Relaxed structures from a DFT study of trimethyl(pyrrolidino)silane adsorbed on hydroxylated monoclinic ZrO2(-111), with 4.5 bridging OH per nm²

They can include metastable forms and reference structures, such as a clean host or a free molecule. Learned potentials proposed many of the starting structures, and made any amorphous part.

A slab (C7H29NO78SiZr36), relaxed in r2SCAN+rVV10 with the first 45 atoms held:
152
Lattice="11.9703 0 0 -4.9808 11.1149 0 0 0 34" pbc="T T F"
H 0.136 2.003 5.001
H 6.455 5.707 5.001
H 0.808 9.414 5
H 7.439 2.711 5.131
H 1.79 6.416 5.131
H -3.862 10.115 5.135
O -0.314 2.757 5.399
O 6.005 6.461 5.4
O 0.357 10.167 5.4
O 7.946 3.331 5.665
O 2.297 7.037 5.664
O -3.355 10.739 5.665
O 10.665 0.424 6.316
O 5.014 4.129 6.315
O -0.636 7.834 6.316
O 4.149 0.677 6.63
O 8.146 0.699 6.563
Zr 9.684 2.355 6.648
O -1.501 4.382 6.631
O 2.496 4.404 6.561
Zr 4.033 6.059 6.648
O -3.155 8.109 6.562
O 4.819 8.087 6.63
Zr -1.617 9.764 6.647
Zr 3.741 2.632 7.046
Zr -1.91 6.337 7.046
Zr 4.411 10.042 7.046
Zr 6.226 0.108 7.101
Zr 0.575 3.813 7.1
Zr 6.894 7.518 7.101
O 1.75 2.014 7.175
O 8.07 5.719 7.178
O 2.42 9.424 7.178
Zr 0.501 0.4 7.405
Zr 6.821 4.106 7.405
Zr 1.17 7.811 7.405
O 5.89 2.14 7.743
O 0.24 5.845 7.743
O 6.559 9.55 7.743
O -0.659 2.231 8.026
O 5.661 5.936 8.027
O 0.011 9.641 8.027
O 8.57 3.07 8.241
O 2.919 6.775 8.241
O -2.731 10.48 8.24
O 3.799 3.011 8.989
O -1.853 6.721 8.985
O 4.466 10.424 8.99
O 6.688 0.197 9.322
O 1.036 3.9 9.315
O 7.352 7.606 9.316
O 0.24 0.315 9.546
O 6.562 4.019 9.546
O 0.91 7.724 9.545
Zr 5.563 2.03 9.845
Zr -0.087 5.735 9.843
Zr 6.228 9.442 9.847
O 4.247 0.465 10.01
O -1.405 4.17 10.006
O 4.914 7.872 10.014
Zr -0.281 2.34 10.167
Zr 6.035 6.045 10.169
Zr 0.386 9.75 10.169
Zr 8.621 3.559 10.262
Zr 2.967 7.258 10.263
Zr -2.682 10.972 10.264
O 9.744 1.727 10.424
O 4.092 5.429 10.419
O -1.559 9.138 10.422
Zr 8.428 0.157 10.592
Zr 2.774 3.861 10.586
Zr -2.877 7.57 10.578
O 1.775 1.877 10.883
O 8.093 5.583 10.882
O 2.445 9.281 10.886
O 7.306 1.997 11.118
O 1.65 5.697 11.11
O -3.998 9.404 11.108
O 4.55 2.883 11.446
O -1.115 6.59 11.434
O 5.202 10.281 11.448
O -0.211 2.865 12.186
O 6.091 6.536 12.199
O 0.44 10.244 12.195
O 8.991 3.678 12.398
O 3.34 7.355 12.399
O -2.302 11.077 12.397
O 8.082 0.04 12.695
O 2.458 3.756 12.686
O -3.204 7.461 12.683
Zr 1.52 1.793 13.038
Zr 7.847 5.49 13.026
Zr 2.197 9.186 13.023
O 0.268 0.161 13.221
Zr 7.774 2.088 13.319
O 6.597 3.885 13.29
Zr 2.11 5.785 13.331
O 0.934 7.594 13.263
Zr -3.538 9.495 13.313
Zr 4.604 3.259 13.386
Zr -1.057 6.972 13.371
Zr 5.269 10.669 13.391
O 9.827 1.523 13.734
Zr -1.332 3.554 13.772
O 0.174 5.217 13.821
O 4.192 5.218 13.812
Zr 4.968 7.237 13.788
O -1.47 8.933 13.814
Zr -0.678 10.951 13.78
O 5.848 1.49 13.874
O 6.523 8.892 13.871
O 3.327 1.761 14.127
O -2.333 5.479 14.13
O 3.996 9.16 14.116
O 0.374 2.565 14.691
O 6.714 6.277 14.774
O 1.065 9.977 14.77
O 2.981 6.837 15.042
O -2.668 10.567 15.041
O 8.697 3.117 15.053
H 7.226 6.942 15.248
H 1.577 10.641 15.245
H 1.885 0.239 15.397
H 8.25 3.877 15.443
H 2.52 7.595 15.42
H 0.509 2.316 15.647
H 6.487 10.799 15.759
H 2.47 3.691 15.954
H 10.158 0.848 16.127
H 0.644 5.099 16.316
C 10.792 0.057 16.539
H 5.18 10.34 16.862
H -0.979 3.491 17.002
C 2.283 3.843 17.02
C 0.945 4.577 17.224
H 2.712 1.705 17.276
N 0.652 2.193 17.393
H 3.133 4.387 17.432
H -3.138 10.345 17.493
C -0.063 3.47 17.605
C 2.066 2.486 17.682
Si -0.116 0.702 17.938
H 1.015 5.314 18.025
C -3.769 10.578 18.354
H -0.37 3.581 18.653
H -4.237 9.644 18.678
H 2.252 2.553 18.767
H 9.947 1.697 19.197
H -3.129 10.925 19.168
C 10.779 1.03 19.432
H 10.353 0.092 19.798
H -0.623 1.476 20.252

A slab (C7H29NO78SiZr36), relaxed in r2SCAN+rVV10 with the first 45 atoms held:
152
Lattice="11.9703 0 0 -4.9808 11.1149 0 0 0 34" pbc="T T F"
H 0.136 2.003 5.001
H 6.455 5.707 5.001
H 0.808 9.414 5
H 7.439 2.711 5.131
H 1.79 6.416 5.131
H -3.862 10.115 5.135
O -0.314 2.757 5.399
O 6.005 6.461 5.4
O 0.357 10.167 5.4
O 7.946 3.331 5.665
O 2.297 7.037 5.664
O -3.355 10.739 5.665
O 10.665 0.424 6.316
O 5.014 4.129 6.315
O -0.636 7.834 6.316
O 4.149 0.677 6.63
O 8.146 0.699 6.563
Zr 9.684 2.355 6.648
O -1.501 4.382 6.631
O 2.496 4.404 6.561
Zr 4.033 6.059 6.648
O -3.155 8.109 6.562
O 4.819 8.087 6.63
Zr -1.617 9.764 6.647
Zr 3.741 2.632 7.046
Zr -1.91 6.337 7.046
Zr 4.411 10.042 7.046
Zr 6.226 0.108 7.101
Zr 0.575 3.813 7.1
Zr 6.894 7.518 7.101
O 1.75 2.014 7.175
O 8.07 5.719 7.178
O 2.42 9.424 7.178
Zr 0.501 0.4 7.405
Zr 6.821 4.106 7.405
Zr 1.17 7.811 7.405
O 5.89 2.14 7.743
O 0.24 5.845 7.743
O 6.559 9.55 7.743
O -0.659 2.231 8.026
O 5.661 5.936 8.027
O 0.011 9.641 8.027
O 8.57 3.07 8.241
O 2.919 6.775 8.241
O -2.731 10.48 8.24
O 3.807 3.018 8.988
O -1.859 6.726 8.974
O 4.459 10.41 9.013
O 6.698 0.187 9.344
O 1.031 3.882 9.297
O 7.34 7.619 9.313
O 0.242 0.316 9.546
O 6.562 4.009 9.542
O 0.919 7.737 9.542
Zr -0.088 5.733 9.835
Zr 5.567 2.027 9.859
Zr 6.203 9.454 9.881
O 4.251 0.472 10.015
O -1.399 4.169 10.03
O 4.906 7.871 10.047
Zr 6.052 6.034 10.123
Zr -0.277 2.332 10.161
Zr 8.626 3.543 10.249
Zr 0.396 9.754 10.172
Zr 2.958 7.241 10.284
Zr -2.679 10.977 10.251
O 9.736 1.717 10.407
O 4.109 5.429 10.436
O -1.565 9.159 10.4
Zr 2.775 3.868 10.572
Zr -2.877 7.59 10.561
Zr 8.452 0.137 10.65
O 8.117 5.577 10.843
O 1.789 1.887 10.88
O 2.449 9.259 10.938
O 7.312 1.982 11.134
O 1.639 5.683 11.054
O -3.999 9.423 11.117
O -1.097 6.667 11.395
O 4.547 2.892 11.457
O 5.226 10.302 11.529
O 6.151 6.568 12.13
O -0.236 2.75 12.18
O 0.429 10.226 12.202
O 9 3.674 12.383
O -2.33 11.09 12.391
O 3.267 7.288 12.471
O 2.478 3.773 12.684
O -3.206 7.455 12.661
O 8.084 0.035 12.774
Zr 1.511 1.786 13.022
Zr 7.889 5.474 12.991
Zr 2.16 9.158 13.064
O 6.565 3.915 13.186
Zr 7.741 2.096 13.321
Zr -1.082 6.967 13.341
Zr -3.513 9.515 13.305
O 0.273 0.186 13.4
Zr 4.585 3.323 13.398
Zr 2.052 5.715 13.408
O 0.033 5.142 13.518
O 0.935 7.562 13.481
Zr 5.087 7.249 13.648
Zr 5.253 10.659 13.558
Zr -1.352 3.561 13.74
O 9.839 1.542 13.819
O -1.482 8.948 13.756
O 6.533 8.867 13.824
Zr -0.691 10.981 13.79
O 5.827 1.549 13.887
O 4.186 5.34 13.937
O 3.326 1.79 14.099
O 3.969 9.051 14.095
O -2.353 5.502 14.15
O 0.461 2.732 14.734
O 6.768 6.241 14.709
O 1.035 10.045 14.781
O 8.557 3.18 15.01
O -2.579 10.571 15.041
H 1.011 3.432 15.123
H 7.291 6.853 15.238
H 1.541 10.738 15.218
H 1.966 0.224 15.429
H 8.088 3.938 15.378
O 1.976 5.463 15.422
H 8.462 0.466 15.592
H -0.179 0.939 15.866
H 1.144 5.67 15.856
H 4.923 6.926 16.124
H 7.755 8.683 16.055
N 5.264 10.616 16.239
H 3.5 7.989 16.287
C 8.864 0.011 16.507
H 10.233 2.504 16.556
C 11.197 0.578 16.703
C 4.446 7.699 16.741
H 3.216 10.305 16.784
C 7.368 8.624 17.072
Si 5.572 9.129 17.191
C 10.353 1.712 17.293
H 7.466 7.595 17.432
H 11.887 0.174 17.45
H 8.18 1.825 17.49
C 8.984 1.093 17.574
H 4.206 7.159 17.663
H -3.951 9.245 17.689
H 10.814 2.141 18.184
H 8.946 0.653 18.571
C 5.238 9.466 19.008
H 4.173 9.591 19.218
H 5.767 10.339 19.393
H 5.578 8.599 19.581

A slab (C7H29NO78SiZr36), relaxed in r2SCAN+rVV10 with the first 45 atoms held:
152
Lattice="11.9703 0 0 -4.9808 11.1149 0 0 0 34" pbc="T T F"
H 0.136 2.003 5.001
H 6.455 5.707 5.001
H 0.808 9.414 5
H 7.439 2.711 5.131
H 1.79 6.416 5.131
H -3.862 10.115 5.135
O -0.314 2.757 5.399
O 6.005 6.461 5.4
O 0.357 10.167 5.4
O 7.946 3.331 5.665
O 2.297 7.037 5.664
O -3.355 10.739 5.665
O 10.665 0.424 6.316
O 5.014 4.129 6.315
O -0.636 7.834 6.316
O 4.149 0.677 6.63
O 8.146 0.699 6.563
Zr 9.684 2.355 6.648
O -1.501 4.382 6.631
O 2.496 4.404 6.561
Zr 4.033 6.059 6.648
O -3.155 8.109 6.562
O 4.819 8.087 6.63
Zr -1.617 9.764 6.647
Zr 3.741 2.632 7.046
Zr -1.91 6.337 7.046
Zr 4.411 10.042 7.046
Zr 6.226 0.108 7.101
Zr 0.575 3.813 7.1
Zr 6.894 7.518 7.101
O 1.75 2.014 7.175
O 8.07 5.719 7.178
O 2.42 9.424 7.178
Zr 0.501 0.4 7.405
Zr 6.821 4.106 7.405
Zr 1.17 7.811 7.405
O 5.89 2.14 7.743
O 0.24 5.845 7.743
O 6.559 9.55 7.743
O -0.659 2.231 8.026
O 5.661 5.936 8.027
O 0.011 9.641 8.027
O 8.57 3.07 8.241
O 2.919 6.775 8.241
O -2.731 10.48 8.24
O 3.796 3.014 8.986
O -1.853 6.719 8.988
O 4.467 10.421 8.989
O 6.686 0.195 9.317
O 1.034 3.899 9.316
O 7.354 7.606 9.318
O 0.242 0.315 9.546
O 6.561 4.019 9.545
O 0.91 7.726 9.546
Zr 5.562 2.03 9.843
Zr -0.089 5.735 9.843
Zr 6.231 9.441 9.845
O 4.246 0.464 10.011
O -1.405 4.167 10.012
O 4.914 7.875 10.012
Zr -0.284 2.339 10.17
Zr 6.035 6.045 10.168
Zr 0.388 9.75 10.169
Zr 8.619 3.555 10.262
Zr 2.966 7.268 10.268
Zr -2.681 10.966 10.263
O 9.743 1.725 10.421
O 4.09 5.434 10.421
O -1.557 9.135 10.424
Zr 8.425 0.156 10.588
Zr 2.773 3.866 10.581
Zr -2.877 7.568 10.585
O 1.777 1.874 10.885
O 8.096 5.578 10.883
O 2.439 9.289 10.892
O 7.302 1.994 11.11
O 1.65 5.698 11.111
O -3.998 9.405 11.112
O 4.537 2.888 11.432
O -1.114 6.582 11.44
O 5.215 10.291 11.445
O -0.224 2.838 12.198
O 6.095 6.543 12.193
O 0.442 10.256 12.198
O 8.994 3.657 12.399
O 3.341 7.367 12.398
O -2.305 11.07 12.399
O 8.106 0.053 12.688
O 2.444 3.754 12.687
O -3.208 7.457 12.687
Zr 1.529 1.78 13.025
Zr 7.848 5.486 13.022
Zr 2.184 9.206 13.051
O 0.938 7.574 13.249
O 0.27 0.18 13.261
Zr 7.764 2.083 13.328
O 6.591 3.891 13.265
Zr 2.116 5.788 13.321
Zr -3.533 9.495 13.327
Zr 4.598 3.263 13.37
Zr -1.05 6.962 13.378
Zr 5.271 10.672 13.384
O 5.827 1.513 13.812
O 9.845 1.518 13.803
Zr -1.349 3.537 13.787
O 4.189 5.224 13.796
Zr 4.97 7.243 13.78
O -1.477 8.915 13.816
Zr -0.665 10.959 13.782
O 0.197 5.193 13.881
O 6.518 8.904 13.877
O 3.322 1.769 14.127
O -2.325 5.465 14.119
O 3.997 9.164 14.114
O 1.056 10.005 14.706
O 0.395 2.564 14.772
O 6.717 6.274 14.767
O 8.643 3.134 15.042
O 3.01 6.842 15.037
O -2.659 10.553 15.043
H 0.908 3.219 15.258
H 7.225 6.933 15.253
H 1.86 0.197 15.419
H 8.182 3.893 15.417
H 2.567 7.61 15.411
H 1.183 9.97 15.701
H 3.61 10.668 16.015
H 0.519 7.661 16.05
H 6.041 1.672 16.244
H -1.586 8.624 16.546
H 9.298 0.886 16.938
H -0.78 10.777 16.962
C 3.781 11.052 17.025
C 0.344 7.75 17.127
C 6.26 1.721 17.315
H 2.47 8.316 17.37
C -0.897 8.62 17.392
N 1.113 9.942 17.419
H 6.9 2.591 17.478
H 0.264 6.744 17.539
H 4.426 10.337 17.543
C -0.342 10.04 17.642
C 1.476 8.561 17.756
Si 7.127 0.176 17.889
H 5.323 1.886 17.853
H -1.441 8.266 18.269
H -0.574 10.368 18.666
H 1.495 8.397 18.845
C 7.361 0.215 19.745
H 7.988 1.062 20.035
H 2.869 10.423 20.11
H 6.409 0.318 20.271

A slab (C7H29NO78SiZr36), relaxed in r2SCAN+rVV10 with the first 45 atoms held:
152
Lattice="11.9703 0 0 -4.9808 11.1149 0 0 0 34" pbc="T T F"
H 0.136 2.003 5.001
H 6.455 5.707 5.001
H 0.808 9.414 5
H 7.439 2.711 5.131
H 1.79 6.416 5.131
H -3.862 10.115 5.135
O -0.314 2.757 5.399
O 6.005 6.461 5.4
O 0.357 10.167 5.4
O 7.946 3.331 5.665
O 2.297 7.037 5.664
O -3.355 10.739 5.665
O 10.665 0.424 6.316
O 5.014 4.129 6.315
O -0.636 7.834 6.316
O 4.149 0.677 6.63
O 8.146 0.699 6.563
Zr 9.684 2.355 6.648
O -1.501 4.382 6.631
O 2.496 4.404 6.561
Zr 4.033 6.059 6.648
O -3.155 8.109 6.562
O 4.819 8.087 6.63
Zr -1.617 9.764 6.647
Zr 3.741 2.632 7.046
Zr -1.91 6.337 7.046
Zr 4.411 10.042 7.046
Zr 6.226 0.108 7.101
Zr 0.575 3.813 7.1
Zr 6.894 7.518 7.101
O 1.75 2.014 7.175
O 8.07 5.719 7.178
O 2.42 9.424 7.178
Zr 0.501 0.4 7.405
Zr 6.821 4.106 7.405
Zr 1.17 7.811 7.405
O 5.89 2.14 7.743
O 0.24 5.845 7.743
O 6.559 9.55 7.743
O -0.659 2.231 8.026
O 5.661 5.936 8.027
O 0.011 9.641 8.027
O 8.57 3.07 8.241
O 2.919 6.775 8.241
O -2.731 10.48 8.24
O 3.797 3.015 8.988
O -1.853 6.717 8.989
O 4.467 10.425 8.985
O 6.683 0.196 9.316
O 1.036 3.9 9.319
O 7.355 7.605 9.316
O 0.241 0.315 9.545
O 6.56 4.021 9.546
O 0.911 7.724 9.546
Zr 5.559 2.031 9.844
Zr -0.088 5.736 9.845
Zr 6.232 9.44 9.843
O 4.245 0.463 10.012
O -1.405 4.17 10.01
O 4.915 7.874 10.011
Zr -0.285 2.34 10.168
Zr 6.039 6.046 10.171
Zr 0.385 9.749 10.169
Zr 8.617 3.565 10.265
Zr 2.97 7.261 10.263
Zr -2.682 10.964 10.262
O 9.74 1.73 10.422
O 4.094 5.43 10.427
O -1.558 9.134 10.42
Zr 8.424 0.162 10.577
Zr 2.775 3.863 10.588
Zr -2.877 7.566 10.587
O 1.776 1.872 10.886
O 8.09 5.585 10.889
O 2.445 9.284 10.883
O 7.301 1.996 11.108
O 1.653 5.699 11.114
O -3.999 9.404 11.11
O 4.535 2.875 11.442
O -1.106 6.585 11.444
O 5.206 10.3 11.429
O -0.225 2.837 12.194
O 6.099 6.561 12.198
O 0.441 10.245 12.197
O 8.995 3.668 12.396
O 3.346 7.367 12.4
O -2.308 11.063 12.399
O 8.094 0.052 12.681
O 2.443 3.751 12.692
O -3.194 7.461 12.687
Zr 1.527 1.778 13.023
Zr 7.84 5.501 13.048
Zr 2.197 9.191 13.022
O 6.587 3.871 13.234
O 0.267 0.185 13.264
Zr 7.763 2.085 13.313
Zr 2.119 5.791 13.327
O 0.941 7.59 13.265
Zr -3.54 9.491 13.333
Zr 4.597 3.258 13.384
Zr -1.049 6.965 13.384
Zr 5.264 10.676 13.366
O 9.834 1.521 13.8
Zr -1.35 3.541 13.78
O 4.175 5.217 13.808
Zr 4.985 7.258 13.782
O -1.459 8.924 13.811
O 6.495 8.918 13.807
Zr -0.682 10.943 13.788
O 5.849 1.486 13.874
O 0.199 5.197 13.875
O 3.325 1.755 14.119
O -2.32 5.463 14.124
O 3.988 9.184 14.116
O 6.712 6.287 14.712
O 0.396 2.569 14.768
O 1.066 9.976 14.77
O 8.647 3.146 15.031
O 2.996 6.85 15.048
O -2.667 10.545 15.04
H 0.903 3.235 15.245
H 1.579 10.632 15.254
H 1.854 0.189 15.418
H 8.216 3.923 15.403
H 2.535 7.612 15.418
H 6.721 5.941 15.646
H 5.671 3.733 15.663
H 6.061 8.57 16.156
H 4.49 5.645 16.58
H -3.185 7.311 16.606
H 4.451 2.97 16.727
C 5.325 3.623 16.7
H 7.118 2.398 17.018
H 4.647 8.011 17.081
C 5.086 5.021 17.249
C 5.682 8.355 17.16
H 8.275 4.432 17.425
N 6.46 5.532 17.379
C 6.498 3.123 17.546
C 8.581 7.483 17.667
H 5.665 9.305 17.702
C 7.285 4.41 17.889
H -3.136 8.524 17.882
Si 6.787 7.133 18.032
H 4.568 4.962 18.22
H -2.715 6.849 18.248
H 6.127 2.654 18.459
H 7.439 4.479 18.974
C 6.452 7.181 19.874
H 5.402 6.973 20.093
H 6.679 8.171 20.277
H 7.059 6.459 20.425

The free adsorbate (C7H17NSi), relaxed in r2SCAN+rVV10:
26
C7H17NSi
Si -0.535 -1.14 0.209
C -1.823 -1.518 -1.089
H -1.38 -1.544 -2.087
H -2.283 -2.491 -0.9
H -2.627 -0.778 -1.097
C 0.771 -2.474 0.254
H 1.331 -2.513 -0.682
H 1.485 -2.321 1.067
H 0.31 -3.453 0.409
C -1.373 -1.045 1.885
H -1.851 -1.992 2.149
H -0.656 -0.808 2.675
H -2.147 -0.273 1.899
C 0.545 2.549 -1.024
C 1.883 2.022 -0.454
C 1.483 0.799 0.388
N 0.239 0.347 -0.222
C -0.512 1.568 -0.486
H 0.333 3.573 -0.715
H 0.559 2.529 -2.114
H 2.546 1.716 -1.263
H 2.409 2.768 0.142
H 2.237 0.01 0.375
H 1.336 1.107 1.439
H -0.958 1.979 0.437
H -1.322 1.385 -1.194
